Relaxed surfaces of Hg2Ag5In5S12O48 (P2)

Miller indices refer to the conventional cell with roughly a = 8.4 Å, b = 16.1 Å, c = 7.7 Å, beta = 94.3°. A slab's termination, or an adsorbate's site, needn't be the most stable one. Unless it was free, the lattice is the bulk crystal's, which may come from another functional.

A (10-1) slab (10 Ag, 4 Hg, 10 In, 96 O and 24 S atoms), relaxed in r2SCAN with the first 53 atoms held:
144
Lattice="11.0356 0 0 0 16.0762 0 0 0 24.9236" pbc="T T F"
O 10.175 8.067 10.138
O 10.157 13.336 10.126
S 0.519 2.66 10.511
S 0.498 8.052 10.621
S 0.476 13.401 10.61
In 2.459 0.031 11.056
Ag 7.977 2.867 11.056
In 2.459 5.339 11.056
Ag 7.977 7.991 11.056
In 2.459 10.724 11.056
Ag 7.977 13.257 11.056
S 4.42 8.052 11.492
S 4.442 13.401 11.503
S 4.398 2.66 11.602
O 0.694 2.574 11.96
O 3.702 6.839 11.997
O 5.779 8.067 11.974
O 3.694 9.26 12.024
O 3.648 12.25 12.029
O 5.797 13.336 11.987
O 3.794 14.671 12.01
O 5.752 2.628 12.106
O 3.678 3.874 12.1
O 0.633 8.067 12.095
O 0.614 13.414 12.083
O 3.669 1.435 12.183
O 9.1 4.25 12.74
O 8.898 1.157 12.76
O 1.249 5.328 12.816
O 1.217 10.743 12.777
O 9.114 14.824 12.847
O 1.288 16.041 12.821
O 7.034 5.475 12.928
O 9.124 6.657 12.894
O 9.183 9.534 12.872
O 7.102 10.746 12.938
O 9.186 11.947 12.875
O 6.942 15.828 12.969
S 8.413 5.41 13.359
S 8.468 10.735 13.4
S 8.352 16.012 13.362
Hg 4.918 0.121 13.827
Hg 10.436 2.676 13.827
Ag 4.918 5.436 13.827
In 10.436 8.053 13.827
Ag 4.918 10.638 13.827
In 10.436 13.418 13.827
S 1.422 5.41 14.294
S 1.367 10.735 14.253
S 1.483 16.012 14.292
O 2.802 5.475 14.725
O 2.734 10.746 14.716
O 2.893 15.828 14.684
O 7.953 15.975 6.675
O 7.245 11.02 7.009
O 7.343 5.367 7.124
O 3.932 1.133 7.25
O 4.028 4.176 7.246
O 4.293 6.58 7.334
O 4.236 11.927 7.324
O 4.264 14.81 7.339
O 4.299 9.511 7.371
O 2.033 15.706 7.435
O 2.099 5.595 7.488
O 2.181 10.676 7.473
S 3.466 15.965 7.841
S 3.495 5.414 7.851
S 3.57 10.704 7.882
Hg 5.505 2.733 8.143
S 7.775 15.927 8.091
Hg 0.063 15.981 8.22
Ag 11.021 5.431 8.308
In 5.483 7.995 8.32
Ag 0.011 10.654 8.331
In 5.504 13.309 8.282
S 7.492 10.786 8.407
S 7.547 5.379 8.547
O 7.18 14.598 8.557
O 6.969 0.936 8.686
O 8.884 10.838 8.846
O 9.125 15.977 8.845
O 6.947 9.439 8.866
O 8.935 5.475 9.01
O 6.948 4.145 9.204
O 6.824 6.594 9.167
O 6.735 11.849 9.227
O 3.702 5.365 9.336
O 3.615 15.994 9.315
O 3.734 10.75 9.366
O 1.235 1.434 9.932
O 10.196 2.657 10.021
O 1.246 3.874 10.01
O 4.276 8.083 10.022
O 4.322 13.428 10.03
O 1.215 6.843 10.116
O 1.222 9.261 10.089
O 1.259 12.243 10.082
O 1.139 14.656 10.106
O 4.251 2.568 10.156
O 8.592 5.334 14.83
O 0.715 6.659 14.757
O 0.654 9.533 14.781
O 0.651 11.944 14.779
O 0.722 14.825 14.804
O 8.546 16.044 14.825
O 0.933 1.154 14.892
O 0.735 4.256 14.919
O 8.627 10.739 14.869
O 9.165 8.052 15.53
O 9.175 13.406 15.527
O 6.021 1.415 15.622
O 8.985 2.638 15.587
O 3.94 2.602 15.85
O 5.983 3.869 15.867
O 6.025 6.807 15.923
O 6.08 9.259 15.854
O 6.089 12.21 15.889
O 5.968 14.664 15.859
O 4.007 8.088 16.056
O 3.985 13.334 16.078
S 5.311 2.6 16.358
S 5.388 8.063 16.533
S 5.372 13.398 16.528
In 7.391 0.012 16.575
Ag 1.761 2.784 16.583
In 7.417 5.34 16.55
Ag 1.838 8.026 16.573
In 7.441 10.709 16.589
Ag 1.822 13.335 16.623
S 9.189 2.659 17.049
S 9.321 8.03 17.014
S 9.313 13.408 17.014
O 10.708 8.025 17.433
O 10.696 13.44 17.446
O 10.578 2.648 17.457
O 8.616 6.819 17.529
O 8.64 12.182 17.541
O 8.578 14.6 17.531
O 8.48 1.455 17.63
O 8.499 3.877 17.61
O 8.627 9.241 17.561
O 5.484 2.412 17.77
O 5.6 13.445 17.942
O 5.588 8.106 17.951

A (001) slab (10 Ag, 4 Hg, 10 In, 96 O and 24 S atoms), relaxed in r2SCAN with the first 54 atoms held:
144
Lattice="8.2537 0 0 0 16.0762 0 0 0 29.2155" pbc="T T F"
O 0.253 6.839 12.435
O 0.229 9.26 12.45
O 4.377 11.947 12.448
O 0.192 12.25 12.423
O 0.166 3.874 12.496
O 4.437 6.657 12.475
S 1.125 8.052 12.543
O 4.377 9.534 12.452
S 5.262 10.735 12.541
O 0.312 14.671 12.507
O 4.413 14.824 12.517
O 0.104 1.435 12.552
S 1.034 2.66 12.61
O 4.351 4.25 12.606
S 5.275 5.41 12.608
S 1.133 13.401 12.566
S 5.322 16.012 12.647
O 4.514 1.157 12.726
O 1.807 8.067 13.813
O 5.965 10.746 13.801
O 1.812 13.336 13.834
O 1.7 2.628 13.892
O 6.008 5.475 13.854
O 6.104 15.828 13.885
Hg 8.18 0.121 14.608
Ag 4.053 2.867 14.608
Ag 8.18 5.436 14.608
Ag 4.053 7.991 14.608
Ag 8.18 10.638 14.608
Ag 4.053 13.257 14.608
O 6.406 2.628 15.324
O 2.003 15.828 15.331
O 2.098 5.475 15.362
O 6.299 8.067 15.403
O 2.142 10.746 15.415
O 6.294 13.336 15.382
O 3.592 1.157 16.489
S 7.072 2.66 16.605
O 3.755 4.25 16.61
S 2.831 5.41 16.608
S 6.973 13.401 16.649
S 2.784 16.012 16.568
O 8.002 1.435 16.664
O 7.94 3.874 16.72
O 3.669 6.657 16.74
S 6.981 8.052 16.672
S 2.844 10.735 16.675
O 7.794 14.671 16.709
O 3.693 14.824 16.698
O 7.853 6.839 16.78
O 7.877 9.26 16.766
O 3.729 9.534 16.763
O 3.729 11.947 16.768
O 7.914 12.25 16.792
Hg 5.662 0.691 6.663
Ag 4.483 14.393 7.309
Ag 8.141 5.023 7.44
Ag 4.068 8.546 7.465
O 6.758 2.979 7.822
O 2.067 5.611 7.872
O 2.538 10.427 7.903
O 2.424 15.493 7.95
O 6.302 8.036 7.961
O 6.305 13.264 7.98
O 3.468 1.321 9.021
O 3.866 4.525 9.102
S 2.853 5.575 9.101
O 7.92 1.374 9.21
S 7.218 2.685 9.185
O 3.559 6.926 9.197
S 7.013 7.988 9.229
S 3.01 10.783 9.229
O 3.597 12.156 9.227
S 7.027 13.345 9.245
S 2.935 16.039 9.203
O 7.81 6.707 9.268
O 7.95 12.181 9.332
O 7.824 14.592 9.317
O 7.949 9.126 9.372
O 8.229 3.754 9.525
O 4.096 9.818 9.619
O 4.077 15.151 9.656
O 6.189 2.689 10.22
O 2.026 5.448 10.338
O 1.993 10.711 10.301
O 1.961 16.016 10.322
O 6.132 7.971 10.419
O 6.137 13.305 10.434
Hg 4.02 2.773 10.751
In 8.205 10.714 10.84
In 8.188 16.07 10.839
In 8.229 5.352 10.926
In 4.085 8.08 10.915
In 4.089 13.436 10.908
O 1.888 2.589 11.426
O 6.143 5.328 11.405
O 2.012 8.069 11.362
O 6.153 10.716 11.361
O 2.022 13.394 11.383
O 6.17 16.052 11.432
O 6.218 2.592 17.788
O 1.959 5.34 17.8
O 6.077 8.058 17.835
O 6.072 13.413 17.816
O 1.919 16.05 17.762
O 1.958 10.737 17.856
Hg 4.04 2.726 18.313
In 8.142 10.754 18.311
In 8.149 5.314 18.394
In 4.034 8.02 18.403
In 4.013 13.361 18.397
In 8.151 16.056 18.393
O 1.84 2.694 18.711
O 6.081 10.783 18.73
O 6.082 5.328 18.752
O 1.957 13.42 18.778
O 6.092 0.077 18.883
O 1.993 8.146 18.895
O 3.88 0.713 19.545
O 8.145 9.04 19.599
O 4.17 6.365 19.73
O 0.017 14.411 19.737
O 4.194 11.764 19.814
S 1.023 2.655 19.937
O 0.045 3.772 19.876
O 4.531 9.387 19.949
S 5.222 10.703 19.947
O 0.272 1.368 19.963
S 5.257 5.374 20.014
O 0.386 6.704 19.951
S 0.981 8.057 19.97
O 0.361 12.031 19.955
S 1.069 13.38 19.986
O 4.677 14.575 20.036
S 5.085 15.997 19.955
O 4.596 4.029 20.148
O 1.808 2.79 21.173
O 6.007 5.69 21.188
O 5.973 10.871 21.183
O 1.743 13.543 21.23
O 5.52 0.433 21.256
O 1.451 8.426 21.292
Ag 3.848 2.063 21.491
Ag 8.099 10.256 21.704

A (011) slab (10 Ag, 4 Hg, 10 In, 96 O and 24 S atoms), relaxed in r2SCAN with the first 71 atoms held:
144
Lattice="8.2537 0 0 0.0738 17.7008 0 0 0 29.7245" pbc="T T F"
O 6.16 10.832 11.646
S 2.858 13.722 11.583
O 6.48 16.688 11.58
O 0.229 6.213 11.745
O 4.377 6.461 11.862
O 3.666 14.864 12.022
Ag 8.18 1.837 12.105
In 4.09 10.636 12.081
O 8.076 15.043 12.297
S 5.262 7.515 12.445
O 1.807 4.56 12.484
O 2.02 10.433 12.512
O 2.016 13.237 12.704
O 2.098 1.557 12.806
S 7.145 16.181 12.757
O 4.377 8.654 12.867
O 0.192 8.94 12.972
Ag 4.053 4.157 13.174
In 8.217 13.078 13.206
O 8.013 17.236 13.369
O 3.829 17.623 13.426
O 5.965 6.997 13.594
S 1.133 9.925 13.584
O 6.164 12.8 13.653
O 6.302 15.604 13.803
S 2.831 0.976 13.91
O 6.299 3.894 13.928
O 0.312 11.104 14.061
O 4.413 11.238 14.135
Ag 8.18 6.561 14.281
Hg 4.09 15.481 14.313
O 3.669 2.054 14.552
O 7.853 2.202 14.665
O 1.812 9.335 14.708
S 5.322 12.262 14.75
O 1.878 15.173 14.739
O 1.967 0.395 14.977
S 6.981 3.349 15.075
O 2.142 6.322 15.059
O 4.514 13.338 15.333
O 0.104 13.664 15.29
In 8.143 0.199 15.428
Ag 4.053 8.941 15.378
O 7.877 4.407 15.665
O 3.729 4.657 15.777
O 6.104 11.578 15.797
S 1.034 14.752 15.856
O 6.139 17.684 15.87
O 6.294 8.688 16.113
O 6.092 2.867 16.156
S 2.844 5.784 16.2
O 0.166 15.903 16.261
O 4.351 16.198 16.518
In 4.016 2.664 16.564
Hg 8.18 11.611 16.608
O 3.729 6.846 16.791
O 7.914 7.111 16.94
O 1.94 2.486 16.983
O 1.7 14.187 17.007
S 5.275 17.251 17.005
O 2.003 10.972 17.11
O 1.965 5.291 17.288
S 6.973 8.216 17.292
O 4.363 0.738 17.407
O 0.179 0.92 17.447
In 8.143 5.09 17.682
Ag 4.053 14.105 17.757
O 7.794 9.345 17.877
O 3.693 9.489 17.932
S 1.051 1.977 18.052
O 6.067 4.922 18.09
O 7.209 7.348 6.904
Ag 8.155 9.429 7.723
O 7.813 5.181 7.819
O 5.634 2.856 8.081
S 7.198 6.533 8.099
O 0.394 1.809 8.155
O 2.087 9.635 8.444
O 3.683 4.214 8.646
O 5.837 6.29 8.614
O 8.045 17.189 8.713
O 3.546 7.775 8.856
In 7.475 3.475 8.978
O 8.031 7.187 9.141
S 4.654 3.207 9.157
S 0.172 0.816 9.259
O 6.376 11.949 9.447
S 2.836 8.948 9.473
O 3.992 2.046 9.711
In 4.09 6 9.797
O 7.283 1.459 10.035
Hg 0.733 15.667 9.969
O 1.332 0.599 10.102
O 3.854 9.825 10.088
O 7.822 10.125 10.053
O 5.481 3.959 10.205
O 2.039 5.569 10.268
O 2.05 14.06 10.357
O 1.993 8.399 10.574
S 7.039 11.344 10.557
O 0.259 4.015 10.735
In 8.197 8.254 10.997
O 8.021 12.254 11.212
O 3.717 12.585 11.17
Ag 4.636 0.513 11.278
S 1.131 5.101 11.331
O 6.122 7.953 11.315
O 6.376 13.507 18.239
O 6.029 16.807 18.158
S 2.83 10.666 18.297
O 0.162 3.108 18.44
O 6.098 7.766 18.395
O 4.2 3.509 18.544
O 3.704 11.771 18.645
In 4.019 7.558 18.786
Ag 8.268 16.2 18.918
O 7.857 11.774 18.976
O 1.749 1.454 19.198
S 5.178 4.436 19.19
O 1.96 7.456 19.173
S 7.144 13.123 19.423
O 1.989 10.307 19.487
O 4.386 5.659 19.667
O 0.183 5.921 19.68
O 8.216 14.048 19.74
Ag 3.686 0.294 19.774
O 2.133 16.065 19.802
In 8.17 9.909 19.859
O 3.517 14.132 20.124
O 5.843 3.852 20.305
S 1.108 6.912 20.269
O 4.309 8.779 20.534
O 6.356 12.766 20.597
O 0.289 8.071 20.782
S 2.914 15.384 20.872
O 6.409 9.913 21.013
Hg 4.037 12.4 21.098
O 4.051 16.268 21.206
O 1.875 6.35 21.362
S 5.143 9.406 21.596
Ag 4.093 6.527 22.014
O 2.17 14.91 22.002
O 4.39 10.593 22.131
O 5.35 8.444 22.664

A (11-1) slab (10 Ag, 4 Hg, 10 In, 96 O and 24 S atoms), relaxed in r2SCAN with the first 59 atoms held:
144
Lattice="11.0356 0 0 -4.9178 17.0041 0 0 0 27.5811" pbc="T T F"
O 3.98 16.64 11.449
O 1.224 8.167 11.564
O 6.767 10.985 11.634
S 3.434 15.289 11.619
O 3.678 2.42 11.71
S 0.498 6.852 11.673
Ag 7.977 6.652 12.065
Hg 0 15.314 12.12
O 9.1 2.567 12.438
S 4.42 6.569 12.496
O 1.27 10.996 12.533
S -3.434 14.986 12.499
O 3.702 5.257 12.579
O 6.84 13.696 12.598
O -2.024 14.685 12.81
O 1.249 3.562 12.86
O -0.879 12.008 12.927
O 4.303 12.114 12.861
Hg 10.436 0.725 12.952
O 7.034 3.664 13.014
O 5.779 6.426 12.958
In 2.459 9.236 12.955
O 3.63 14.838 13.019
O 0.633 6.386 13.072
O 1.124 13.279 13.34
S 8.413 3.462 13.401
O 9.124 4.792 13.368
O 3.694 7.537 13.393
S 0.476 11.912 13.405
O -3.98 15.945 13.465
Ag -3.059 11.631 13.781
Ag 4.918 3.334 13.851
O 1.249 16.02 14.101
S 4.442 11.621 14.25
S 1.422 3.157 14.285
O -1.853 7.52 14.284
O 3.648 10.362 14.372
O 0.736 1.859 14.492
O 4.084 0.119 14.564
O 1.217 8.693 14.588
O 9.142 0.02 14.684
O 2.802 3.078 14.714
In -0.6 5.809 14.704
O 7.102 8.644 14.741
O 5.797 11.402 14.686
In 2.459 14.325 14.709
O 8.587 2.903 14.772
O 0.614 11.444 14.803
O 6.157 1.295 14.975
O 0.712 4.185 15.13
O -1.849 9.8 15.073
O 3.794 12.657 15.143
S 0.519 16.989 15.05
S 8.468 8.483 15.175
Ag 4.918 8.252 15.546
Ag 1.859 0.003 15.633
S 1.367 8.205 15.981
O 0.652 6.897 16.089
S 4.398 16.633 16.082
O 3.668 4.6 7.123
O 6.857 13.514 7.206
O 7.679 5.768 7.404
O 1.996 6.16 7.866
Ag 5.987 11.476 7.912
Hg 5.401 3.808 7.952
O 4.353 6.704 8.127
S 3.309 5.649 8.182
O 1.109 1.352 8.487
S -3.986 14.228 8.464
Ag 0.016 5.469 8.64
O -2.571 14.765 8.598
O 6.205 15.436 8.618
S 7.728 5.363 8.78
O 7.196 3.892 8.923
O 4.036 9.34 8.962
O 9.981 2.235 9.246
O 4.237 2.108 9.348
O 9.028 5.302 9.422
O 6.733 9.832 9.388
O 3.428 4.945 9.485
In -3.131 16.652 9.524
S 0.33 2.049 9.59
O 6.818 6.219 9.639
In 5.458 7.889 9.63
O 2.084 10.611 9.616
O 6.801 13.234 9.573
O 0.997 3.36 9.84
O 4.307 11.59 9.787
S 3.466 10.35 9.929
Ag 7.879 1.856 10.534
O 3.55 0.193 10.644
S 4.332 1.514 10.684
Ag -0.064 10.145 10.68
O 4.176 14.347 10.733
O 0.551 1.145 10.773
O 1.223 5.887 10.798
O -2.305 9.852 10.8
S 7.29 9.851 10.808
O 5.678 1.184 11.121
O 4.26 7.032 11.091
O -3.633 15.463 11.125
O -0.856 7.04 11.211
In 5.485 12.755 11.243
O 2.01 15.261 11.173
In 2.433 4.165 11.256
O 3.697 9.809 11.292
O 6.707 8.581 11.352
O -2.14 12.42 15.988
O -2.431 14.797 16.076
O 3.776 15.267 16.188
O 5.996 3.832 16.289
O 9.178 5.179 16.297
In 7.433 2.269 16.41
O 2.748 8.024 16.38
O 1.486 13.554 16.387
O 0.658 16.473 16.383
O 8.687 7.93 16.529
O 6.725 13.405 16.508
In -0.731 10.931 16.628
O 5.76 16.623 16.551
O 3.961 4.966 16.811
O 0.645 9.172 16.841
S -2.797 13.578 16.782
O 8.494 0.568 16.941
O 6.002 6.215 16.859
S 5.352 4.858 17.226
Ag 1.81 4.998 17.379
O 6.582 9.3 17.472
Hg 4.986 12.865 17.451
S 9.337 4.677 17.696
S 1.712 12.962 17.745
O 8.612 3.379 17.796
O 3.045 12.186 17.776
O 0.684 11.872 17.873
In 7.388 7.237 18.032
O -2.27 10.333 18.037
O -0.317 4.521 18.09
O -2.477 13.484 18.168
O 5.619 4.556 18.6
O 8.655 5.66 18.6
S 7.429 9.937 18.559
O 1.647 13.917 18.792
O 6.744 11.004 19.219
O 7.692 8.713 19.472
